Relaxed structures from a DFT study of Ni on B's site in BN (F-43m)

They can include metastable forms and reference structures, such as a clean host or a free molecule. Learned potentials proposed many of the starting structures, and made any amorphous part.

A periodic cell (B127N128Ni, charge -1, net moment 2 μB), relaxed in DD-r2SCAN (22.4% exact exchange):
256
Lattice="-7.1836 7.1836 7.1836 7.1836 -7.1836 7.1836 7.1836 7.1836 -7.1836" pbc="T T T"
Ni 7.142 7.224 -7.143
B 5.351 7.223 -5.352
N 4.494 4.495 -4.495
N 8.089 4.458 -4.458
N 6.287 6.292 -4.487
N 4.442 8.092 -4.443
B 3.598 3.599 -3.599
B 7.19 3.581 -3.581
B 5.393 5.394 -3.596
B 3.573 7.191 -3.574
N 4.499 2.701 -2.701
N 8.082 2.685 -2.685
N 2.7 4.499 -2.7
N 6.288 4.49 -2.693
N 4.488 6.289 -2.691
N 2.679 8.083 -2.68
B 7.185 1.793 -1.793
B 10.779 1.79 -1.789
B 1.805 3.603 -1.805
B 5.392 3.597 -1.799
B 8.981 3.587 -1.791
B 3.595 5.392 -1.798
B 7.184 5.388 -1.797
B 1.789 7.185 -1.79
B 5.386 7.186 -1.796
B 3.584 8.982 -1.788
B 1.79 10.778 -1.79
N 4.492 0.9 -0.901
N 8.081 0.896 -0.896
N 11.67 0.895 -0.892
N 2.725 2.725 -0.906
N 6.286 2.694 -0.898
N 9.874 2.694 -0.894
N 0.899 4.492 -0.9
N 4.498 4.498 -0.899
N 8.08 4.49 -0.897
N 2.693 6.286 -0.897
N 6.286 6.288 -0.898
N 0.894 8.081 -0.894
N 4.488 8.081 -0.895
N 2.693 9.874 -0.893
N 0.897 11.665 -0.897
B 7.183 0 0.001
B 10.778 0.001 0.001
B 1.818 1.812 -0.034
B 5.386 1.795 -0.002
B 8.979 1.796 0.003
B -0.002 3.588 0.001
B 3.601 3.602 -0.007
B 7.182 3.592 0
B 1.794 5.386 -0.001
B 5.39 5.391 -0.002
B -0.001 7.183 0.001
B 3.591 7.183 0.001
B 1.795 8.98 0.003
B 0.001 10.778 -0.002
N 4.492 -0.902 0.901
N 8.081 -0.896 0.897
N 11.67 -0.892 0.896
N 2.697 0.893 0.893
N 6.285 0.895 0.896
N 9.872 0.902 0.902
N 0.891 2.696 0.896
N 4.49 2.693 0.894
N 8.078 2.694 0.898
N -0.903 4.494 0.902
N 2.692 4.49 0.895
N 6.284 4.489 0.896
N 0.895 6.286 0.897
N 4.489 6.285 0.897
N -0.897 8.081 0.896
N 2.693 8.079 0.899
N 0.9 9.874 0.901
N -0.894 11.669 0.893
N -1.078 1.077 1.078
B 7.185 -1.793 1.793
B 10.779 -1.789 1.79
B 1.818 -0.034 1.813
B 5.386 -0.003 1.796
B 8.979 0.002 1.797
B -0.04 1.831 1.832
B 3.586 1.789 1.79
B 7.18 1.792 1.792
B 10.757 1.81 1.81
B -1.811 3.61 1.81
B 1.788 3.587 1.79
B 5.384 3.586 1.79
B 8.971 3.598 1.799
B -0.003 5.387 1.797
B 3.586 5.384 1.791
B 7.18 5.388 1.796
B -1.793 7.186 1.792
B 1.792 7.181 1.793
B 5.387 7.181 1.797
B 0.002 8.98 1.796
B 3.597 8.973 1.799
B -1.79 10.78 1.79
B 1.807 10.763 1.805
B 0.033 12.548 1.813
N 4.499 -2.702 2.702
N 8.082 -2.685 2.685
N 2.725 -0.907 2.725
N 6.286 -0.899 2.694
N 9.874 -0.895 2.695
N 0.891 0.895 2.697
N 4.49 0.894 2.693
N 8.078 0.897 2.695
N -0.909 2.74 2.741
N 2.688 2.688 2.689
N 6.283 2.682 2.683
N 9.863 2.703 2.703
N -2.704 4.504 2.703
N 0.894 4.492 2.695
N 4.481 4.482 2.684
N 8.076 4.489 2.691
N -0.899 6.288 2.695
N 2.684 6.284 2.685
N 6.282 6.282 2.69
N -2.684 8.083 2.683
N 0.898 8.08 2.694
N 4.49 8.077 2.693
N -0.895 9.876 2.693
N 2.701 9.867 2.702
B 3.598 -3.6 3.599
B 7.19 -3.582 3.582
B 1.805 -1.806 3.603
B 5.392 -1.799 3.597
B 8.981 -1.791 3.588
B -0.002 0.001 3.589
B 3.601 -0.007 3.602
B 7.182 -0.001 3.592
B -1.811 1.81 3.61
B 1.788 1.79 3.587
B 5.384 1.79 3.586
B 8.971 1.798 3.599
B -3.602 3.6 3.601
B -0.009 3.609 3.61
B 3.584 3.584 3.585
B 7.175 3.579 3.579
B -1.799 5.395 3.599
B 1.79 5.386 3.588
B 5.378 5.375 3.58
B -3.58 7.191 3.579
B 0 7.184 3.592
B 3.581 7.176 3.582
B -1.791 8.982 3.586
B 1.798 8.974 3.597
N 4.494 -4.495 4.495
N 8.089 -4.459 4.458
N 2.7 -2.701 4.5
N 6.288 -2.693 4.491
N 0.899 -0.901 4.493
N 4.498 -0.9 4.499
N 8.08 -0.897 4.49
N -0.903 0.902 4.494
N 2.692 0.894 4.491
N 6.284 0.896 4.49
N -2.704 2.703 4.504
N 0.894 2.695 4.493
N 4.481 2.683 4.482
N 8.076 2.691 4.49
N -4.495 4.494 4.494
N -0.9 4.504 4.504
N 2.683 4.483 4.483
N 6.279 4.453 4.453
N -2.692 6.29 4.49
N 0.896 6.286 4.49
N 4.458 6.277 4.458
N -4.454 8.088 4.453
N -0.897 8.082 4.49
N 2.692 8.078 4.491
B 5.393 -3.597 5.395
B 3.595 -1.798 5.393
B 7.184 -1.797 5.389
B 1.794 -0.002 5.387
B 5.39 -0.002 5.391
B -0.003 1.796 5.388
B 3.586 1.79 5.385
B 7.18 1.796 5.388
B -1.799 3.598 5.396
B 1.79 3.587 5.386
B 5.378 3.579 5.376
B -3.595 5.393 5.393
B -0.003 5.393 5.394
B 3.58 5.378 5.378
B 7.159 5.363 5.363
B 5.37 7.149 5.365
B -5.364 7.207 5.363
B -1.797 7.186 5.388
B 1.796 7.182 5.389
B -3.581 8.988 5.376
N 6.169 6.145 6.146
N -6.147 8.197 6.146
N 6.287 -4.487 6.292
N 4.488 -2.691 6.289
N 2.693 -0.897 6.287
N 6.286 -0.898 6.288
N 0.895 0.896 6.286
N 4.489 0.896 6.285
N -0.899 2.694 6.288
N 2.684 2.685 6.284
N 6.282 2.69 6.283
N -2.692 4.489 6.29
N 0.896 4.49 6.287
N 4.458 4.458 6.277
N -4.483 6.286 6.286
N -0.898 6.289 6.289
N 2.69 6.283 6.284
B 5.37 5.364 7.15
B 5.351 -5.352 7.224
B 3.573 -3.575 7.192
B 1.789 -1.791 7.186
B 5.386 -1.796 7.186
B -0.001 0 7.184
B 3.591 0 7.183
B -1.793 1.792 7.186
B 1.792 1.793 7.182
B 5.387 1.797 7.181
B -3.58 3.579 7.191
B 0 3.592 7.184
B 3.581 3.581 7.177
B -5.364 5.363 7.208
B -1.797 5.388 7.187
B 1.796 5.388 7.182
B -3.595 7.181 7.182
N 4.442 -4.444 8.092
N 2.679 -2.68 8.083
N 0.894 -0.895 8.081
N 4.488 -0.896 8.082
N -0.897 0.895 8.082
N 2.693 0.898 8.08
N -2.684 2.682 8.084
N 0.898 2.694 8.081
N 4.49 2.693 8.078
N -4.454 4.453 8.088
N -0.897 4.489 8.083
N 2.692 4.49 8.078
N -6.147 6.146 8.198
B 3.584 -1.788 8.982
B 1.795 0.002 8.98
B 0.002 1.795 8.981
B 3.597 1.799 8.974
B -1.791 3.586 8.983
B 1.798 3.597 8.974
B -3.581 5.376 8.988
N 2.693 -0.894 9.875
N 0.9 0.9 9.874
N -0.895 2.693 9.877
N 2.701 2.701 9.867
B 1.79 -1.791 10.778
B 0.001 -0.002 10.778
B -1.79 1.789 10.781
B 1.807 1.804 10.764
N 0.897 -0.898 11.665
N -0.894 0.893 11.67
B 0.033 1.813 12.549

A periodic cell (B127N128Ni, charge +1, net moment 2 μB), relaxed in r2SCAN:
256
Lattice="-7.2192 7.2192 7.2192 7.2192 -7.2192 7.2192 7.2192 7.2192 -7.2192" pbc="T T T"
B 7.203 5.386 -5.386
B 5.373 7.227 -5.373
N 4.511 4.512 -4.512
N 8.125 4.497 -4.497
N 6.313 6.317 -4.505
N 4.483 8.126 -4.483
B 3.61 3.611 -3.611
B 7.212 3.599 -3.599
B 5.408 5.411 -3.601
B 3.594 7.218 -3.594
N 4.518 2.71 -2.71
N 8.121 2.705 -2.704
N 2.71 4.517 -2.71
N 6.316 4.511 -2.705
N 4.51 6.317 -2.703
N 2.7 8.121 -2.7
B 3.625 1.812 -1.812
B 7.217 1.802 -1.802
B 10.823 1.808 -1.807
B 1.813 3.625 -1.809
B 5.417 3.611 -1.802
B 9.021 3.609 -1.803
B 3.611 5.417 -1.802
B 7.218 5.414 -1.801
B 1.801 7.219 -1.801
B 5.413 7.219 -1.802
B 3.607 9.022 -1.802
N 1.048 1.019 -1.018
N 4.514 0.904 -0.903
N 8.121 0.902 -0.902
N 11.731 0.9 -0.899
N 2.736 2.736 -0.906
N 6.317 2.707 -0.902
N 9.925 2.708 -0.903
N 0.903 4.514 -0.903
N 4.519 4.519 -0.901
N 8.121 4.512 -0.902
N 2.706 6.317 -0.901
N 6.318 6.318 -0.902
N 0.901 8.121 -0.901
N 4.512 8.121 -0.901
N 2.707 9.924 -0.902
B 3.618 0.001 -0.001
B 7.218 0 0
B 10.821 -0.002 0.002
B 1.846 1.846 -0.007
B 5.417 1.805 0.001
B 9.021 1.805 0
B 0.002 3.617 0.002
B 3.624 3.625 0.001
B 7.219 3.609 0
B 1.805 5.417 0.001
B 5.418 5.418 0.001
B 0 7.219 0
B 3.609 7.219 0
B 1.805 9.021 0
N 4.513 -0.903 0.903
N 8.121 -0.902 0.902
N 11.726 -0.903 0.903
N 2.713 0.905 0.902
N 6.317 0.901 0.901
N 9.924 0.903 0.904
N 0.902 2.712 0.903
N 4.515 2.709 0.902
N 8.121 2.706 0.901
N -0.904 4.514 0.904
N 2.709 4.515 0.903
N 6.318 4.512 0.902
N 0.901 6.317 0.902
N 4.512 6.318 0.903
N -0.901 8.121 0.901
N 2.706 8.122 0.902
N 0.902 9.925 0.903
N 1.003 -1.004 1.003
N -1.019 1.019 1.049
B 3.621 -1.807 1.807
B 7.218 -1.802 1.802
B 10.821 -1.808 1.808
B 1.833 0.016 1.834
B 5.417 0 1.805
B 9.021 -0.001 1.806
B -0.008 1.846 1.846
B 3.617 1.811 1.809
B 7.219 1.801 1.802
B 10.813 1.809 1.813
B -1.81 3.625 1.813
B 1.807 3.617 1.808
B 5.417 3.608 1.802
B 9.021 3.611 1.803
B 0 5.417 1.806
B 3.608 5.416 1.803
B 7.219 5.413 1.802
B -1.802 7.219 1.802
B 1.802 7.22 1.803
B 5.414 7.219 1.802
B -0.001 9.021 1.805
B 3.61 9.022 1.802
B 1.807 10.817 1.807
N 4.514 -2.708 2.709
N 8.12 -2.703 2.703
N 2.721 -0.907 2.722
N 6.316 -0.902 2.707
N 9.923 -0.903 2.709
N 0.901 0.905 2.714
N 4.513 0.902 2.708
N 8.121 0.901 2.707
N -0.907 2.736 2.736
N 2.707 2.708 2.708
N 6.317 2.7 2.7
N 9.921 2.71 2.71
N -2.71 4.517 2.71
N 0.902 4.515 2.709
N 4.509 4.509 2.702
N 8.121 4.51 2.704
N -0.901 6.317 2.707
N 2.703 6.318 2.703
N 6.316 6.316 2.706
N -2.7 8.121 2.7
N 0.901 8.122 2.707
N 4.511 8.122 2.706
N -0.903 9.924 2.708
N 2.708 9.924 2.709
B 3.609 -3.609 3.61
B 7.217 -3.598 3.598
B 1.807 -1.807 3.621
B 5.416 -1.802 3.61
B 9.021 -1.802 3.609
B -0.001 0.001 3.619
B 3.619 0.006 3.62
B 7.219 0 3.61
B -1.813 1.812 3.626
B 1.808 1.811 3.618
B 5.416 1.802 3.608
B 9.02 1.802 3.611
B -3.611 3.611 3.611
B 0 3.625 3.625
B 3.608 3.609 3.609
B 7.22 3.595 3.595
B -1.803 5.417 3.611
B 1.802 5.416 3.609
B 5.409 5.406 3.595
B -3.595 7.218 3.595
B 0 7.219 3.61
B 3.598 7.221 3.598
B -1.803 9.022 3.608
B 1.802 9.022 3.61
N 4.512 -4.512 4.513
N 8.128 -4.492 4.492
N 2.708 -2.708 4.514
N 6.316 -2.706 4.511
N 0.902 -0.903 4.513
N 4.514 -0.902 4.515
N 8.12 -0.902 4.513
N -0.904 0.904 4.514
N 2.707 0.902 4.514
N 6.317 0.902 4.512
N -2.711 2.71 4.519
N 0.902 2.709 4.516
N 4.508 2.701 4.509
N 8.121 2.704 4.51
N -4.512 4.512 4.512
N -0.902 4.519 4.52
N 2.701 4.509 4.51
N 6.312 4.483 4.484
N -2.704 6.317 4.51
N 0.902 6.318 4.513
N 4.492 6.309 4.492
N -4.484 8.126 4.484
N -0.902 8.121 4.512
N 2.705 8.122 4.511
B 7.224 -5.381 5.382
B 5.411 -3.604 5.412
B 3.61 -1.802 5.416
B 7.219 -1.802 5.414
B 1.805 0 5.418
B 5.416 0.001 5.417
B 0 1.805 5.418
B 3.607 1.802 5.417
B 7.219 1.802 5.414
B -1.803 3.611 5.417
B 1.801 3.608 5.417
B 5.406 3.593 5.407
B 9.027 3.601 5.409
B -3.602 5.411 5.409
B 0 5.418 5.418
B 3.594 5.406 5.41
B 7.211 5.373 5.374
B -5.374 7.227 5.374
B -1.802 7.219 5.414
B 1.802 7.219 5.414
B 5.381 7.214 5.382
N 6.2 6.17 6.201
N 6.319 -4.512 6.32
N 4.511 -2.706 6.317
N 2.706 -0.902 6.317
N 6.317 -0.902 6.317
N 0.901 0.901 6.317
N 4.512 0.902 6.317
N -0.903 2.707 6.318
N 2.7 2.7 6.318
N 6.315 2.705 6.316
N -2.706 4.511 6.317
N 0.901 4.512 6.318
N 4.483 4.483 6.313
N 8.121 4.505 6.314
N -4.506 6.317 6.314
N -0.903 6.318 6.319
N 2.705 6.316 6.316
Ni 7.201 -7.202 7.202
B 5.381 -5.381 7.225
B 3.597 -3.598 7.217
B 1.802 -1.802 7.219
B 5.414 -1.802 7.219
B 0 0 7.219
B 3.609 0 7.22
B -1.803 1.802 7.218
B 1.801 1.801 7.22
B 5.413 1.802 7.22
B -3.6 3.599 7.213
B 0 3.609 7.22
B 3.594 3.595 7.22
B 7.218 3.601 7.219
B -5.386 5.386 7.204
B -1.802 5.414 7.219
B 1.801 5.413 7.22
B 5.373 5.373 7.212
N 4.492 -4.492 8.129
N 2.703 -2.703 8.121
N 0.901 -0.902 8.121
N 4.512 -0.903 8.121
N -0.903 0.902 8.122
N 2.706 0.901 8.121
N -2.705 2.705 8.121
N 0.901 2.706 8.122
N 4.51 2.704 8.122
N -4.498 4.497 8.126
N -0.903 4.512 8.121
N 2.703 4.51 8.122
N 6.313 4.505 8.121
B 3.608 -1.802 9.022
B 1.805 -0.001 9.021
B -0.001 1.805 9.022
B 3.611 1.802 9.021
B -1.803 3.609 9.022
B 1.802 3.611 9.022
B 5.408 3.601 9.028
N 2.709 -0.903 9.923
N 0.903 0.903 9.925
N -0.903 2.708 9.925
N 2.71 2.71 9.921
B 1.807 -1.808 10.822
B 0.002 -0.002 10.822
B -1.808 1.808 10.823
B 1.813 1.809 10.814
N 0.902 -0.903 11.727
N -0.9 0.9 11.731

A periodic cell (B127N128Ni, net moment 3 μB), relaxed in r2SCAN:
256
Lattice="-7.2192 7.2192 7.2192 7.2192 -7.2192 7.2192 7.2192 7.2192 -7.2192" pbc="T T T"
B 7.236 5.383 -5.383
B 5.382 7.236 -5.383
N 4.514 4.514 -4.514
N 8.127 4.483 -4.483
N 6.318 6.319 -4.508
N 4.483 8.128 -4.483
B 3.613 3.614 -3.614
B 7.222 3.597 -3.597
B 5.415 5.415 -3.608
B 3.597 7.222 -3.597
N 4.519 2.712 -2.712
N 8.121 2.699 -2.699
N 2.712 4.52 -2.712
N 6.318 4.511 -2.705
N 4.511 6.319 -2.705
N 2.699 8.122 -2.699
B 3.623 1.813 -1.813
B 7.219 1.801 -1.801
B 10.827 1.804 -1.804
B 1.813 3.624 -1.813
B 5.418 3.613 -1.805
B 9.024 3.606 -1.8
B 3.612 5.419 -1.805
B 7.22 5.414 -1.803
B 1.801 7.22 -1.801
B 5.414 7.22 -1.803
B 3.606 9.024 -1.8
B 1.803 10.827 -1.804
N 1.031 1.031 -1.031
N 4.514 0.904 -0.904
N 8.121 0.901 -0.901
N 11.727 0.901 -0.9
N 2.735 2.736 -0.908
N 6.317 2.707 -0.902
N 9.924 2.708 -0.9
N 0.904 4.515 -0.904
N 4.519 4.52 -0.903
N 8.121 4.512 -0.901
N 2.707 6.318 -0.902
N 6.318 6.318 -0.902
N 0.9 8.121 -0.901
N 4.511 8.121 -0.901
N 2.707 9.924 -0.9
N 0.9 11.727 -0.9
Ni -0.001 0 0
B 3.612 0 0
B 7.219 0 0
B 10.825 0 0
B 1.836 1.836 -0.017
B 5.415 1.805 -0.001
B 9.022 1.805 0.001
B -0.001 3.612 0
B 3.621 3.622 -0.003
B 7.219 3.61 0
B 1.804 5.416 -0.001
B 5.417 5.418 -0.001
B -0.001 7.219 0
B 3.609 7.219 0
B 1.804 9.023 0.001
B -0.001 10.826 0
N 4.514 -0.904 0.905
N 8.121 -0.901 0.901
N 11.727 -0.901 0.901
N 2.711 0.901 0.901
N 6.316 0.901 0.901
N 9.923 0.904 0.905
N 0.9 2.711 0.901
N 4.514 2.708 0.901
N 8.12 2.707 0.902
N -0.905 4.515 0.905
N 2.707 4.514 0.901
N 6.317 4.512 0.902
N 0.9 6.317 0.901
N 4.511 6.317 0.902
N -0.901 8.121 0.901
N 2.707 8.121 0.902
N 0.904 9.924 0.905
N -0.901 11.727 0.901
N 1.031 -1.031 1.031
N -1.032 1.031 1.031
B 3.623 -1.813 1.813
B 7.219 -1.801 1.802
B 10.827 -1.804 1.804
B 1.836 -0.017 1.836
B 5.415 -0.001 1.805
B 9.022 0.001 1.805
B -0.017 1.836 1.836
B 3.611 1.804 1.804
B 7.218 1.801 1.802
B 10.814 1.813 1.813
B -1.814 3.624 1.813
B 1.803 3.611 1.804
B 5.414 3.606 1.801
B 9.019 3.613 1.805
B -0.001 5.416 1.805
B 3.606 5.414 1.801
B 7.218 5.414 1.804
B -1.802 7.22 1.802
B 1.801 7.218 1.802
B 5.414 7.218 1.804
B 0 9.023 1.805
B 3.612 9.02 1.805
B -1.804 10.827 1.804
B 1.813 10.815 1.813
N 4.519 -2.712 2.712
N 8.121 -2.699 2.7
N 2.735 -0.908 2.736
N 6.317 -0.902 2.707
N 9.924 -0.901 2.708
N 0.9 0.901 2.711
N 4.514 0.901 2.708
N 8.12 0.902 2.707
N -0.909 2.736 2.736
N 2.704 2.705 2.705
N 6.316 2.699 2.7
N 9.918 2.712 2.712
N -2.713 4.52 2.712
N 0.9 4.514 2.708
N 4.506 4.507 2.7
N 8.119 4.511 2.705
N -0.903 6.318 2.707
N 2.699 6.316 2.7
N 6.314 6.315 2.705
N -2.7 8.122 2.7
N 0.901 8.121 2.707
N 4.511 8.12 2.705
N -0.901 9.924 2.708
N 2.712 9.919 2.712
B 3.613 -3.614 3.614
B 7.222 -3.597 3.597
B 1.813 -1.813 3.624
B 5.418 -1.805 3.613
B 9.024 -1.8 3.606
B -0.001 0 3.613
B 3.621 -0.003 3.622
B 7.219 0 3.61
B -1.814 1.813 3.624
B 1.803 1.804 3.611
B 5.414 1.8 3.606
B 9.019 1.805 3.613
B -3.614 3.614 3.614
B -0.004 3.622 3.622
B 3.605 3.605 3.606
B 7.216 3.597 3.597
B -1.806 5.419 3.613
B 1.8 5.414 3.606
B 5.405 5.406 3.596
B -3.598 7.222 3.597
B -0.001 7.219 3.61
B 3.597 7.216 3.597
B -1.801 9.024 3.606
B 1.804 9.02 3.613
N 4.514 -4.514 4.515
N 8.127 -4.483 4.483
N 2.712 -2.712 4.52
N 6.318 -2.705 4.512
N 0.904 -0.904 4.515
N 4.519 -0.903 4.52
N 8.121 -0.902 4.512
N -0.905 0.904 4.515
N 2.707 0.901 4.514
N 6.317 0.902 4.512
N -2.713 2.712 4.52
N 0.9 2.708 4.514
N 4.506 2.699 4.507
N 8.119 2.705 4.512
N -4.515 4.514 4.515
N -0.903 4.52 4.52
N 2.699 4.507 4.507
N 6.31 4.483 4.483
N -2.706 6.319 4.512
N 0.901 6.317 4.512
N 4.483 6.311 4.483
N -4.484 8.128 4.483
N -0.902 8.121 4.512
N 2.705 8.12 4.512
B 7.236 -5.383 5.383
B 5.415 -3.608 5.416
B 3.612 -1.805 5.419
B 7.22 -1.804 5.414
B 1.804 -0.001 5.416
B 5.417 -0.001 5.418
B -0.001 1.805 5.416
B 3.606 1.8 5.414
B 7.218 1.804 5.414
B -1.806 3.613 5.419
B 1.8 3.606 5.414
B 5.405 3.595 5.406
B -3.609 5.415 5.416
B -0.001 5.418 5.418
B 3.595 5.406 5.406
B 7.202 5.383 5.383
B -5.384 7.236 5.383
B -1.804 7.22 5.414
B 1.803 7.218 5.414
B 5.382 7.202 5.383
N 6.187 6.188 6.188
N 6.318 -4.508 6.319
N 4.511 -2.705 6.319
N 2.707 -0.902 6.318
N 6.318 -0.902 6.319
N 0.9 0.901 6.317
N 4.511 0.902 6.317
N -0.903 2.707 6.318
N 2.699 2.699 6.317
N 6.314 2.705 6.315
N -2.706 4.511 6.319
N 0.901 4.512 6.317
N 4.483 4.483 6.311
N -4.509 6.318 6.319
N -0.903 6.318 6.319
N 2.704 6.315 6.315
B 5.382 -5.383 7.236
B 3.597 -3.597 7.222
B 1.801 -1.801 7.22
B 5.414 -1.804 7.22
B -0.001 0 7.219
B 3.609 0 7.219
B -1.802 1.801 7.22
B 1.801 1.801 7.219
B 5.414 1.804 7.218
B -3.598 3.597 7.222
B -0.001 3.61 7.219
B 3.597 3.597 7.216
B -5.384 5.383 7.236
B -1.804 5.414 7.22
B 1.803 5.414 7.218
B 5.382 5.383 7.202
N 4.483 -4.483 8.128
N 2.699 -2.699 8.122
N 0.9 -0.901 8.122
N 4.511 -0.902 8.121
N -0.901 0.901 8.122
N 2.707 0.902 8.121
N -2.7 2.699 8.122
N 0.901 2.707 8.121
N 4.511 2.705 8.12
N -4.484 4.483 8.128
N -0.902 4.512 8.121
N 2.705 4.511 8.12
B 3.606 -1.8 9.024
B 1.804 0.001 9.023
B 0 1.805 9.023
B 3.612 1.805 9.02
B -1.801 3.606 9.024
B 1.804 3.613 9.02
N 2.707 -0.901 9.924
N 0.904 0.904 9.924
N -0.901 2.708 9.924
N 2.712 2.712 9.919
B 1.803 -1.804 10.827
B -0.001 0 10.826
B -1.804 1.804 10.827
B 1.813 1.813 10.815
N 0.9 -0.901 11.727
N -0.901 0.901 11.727
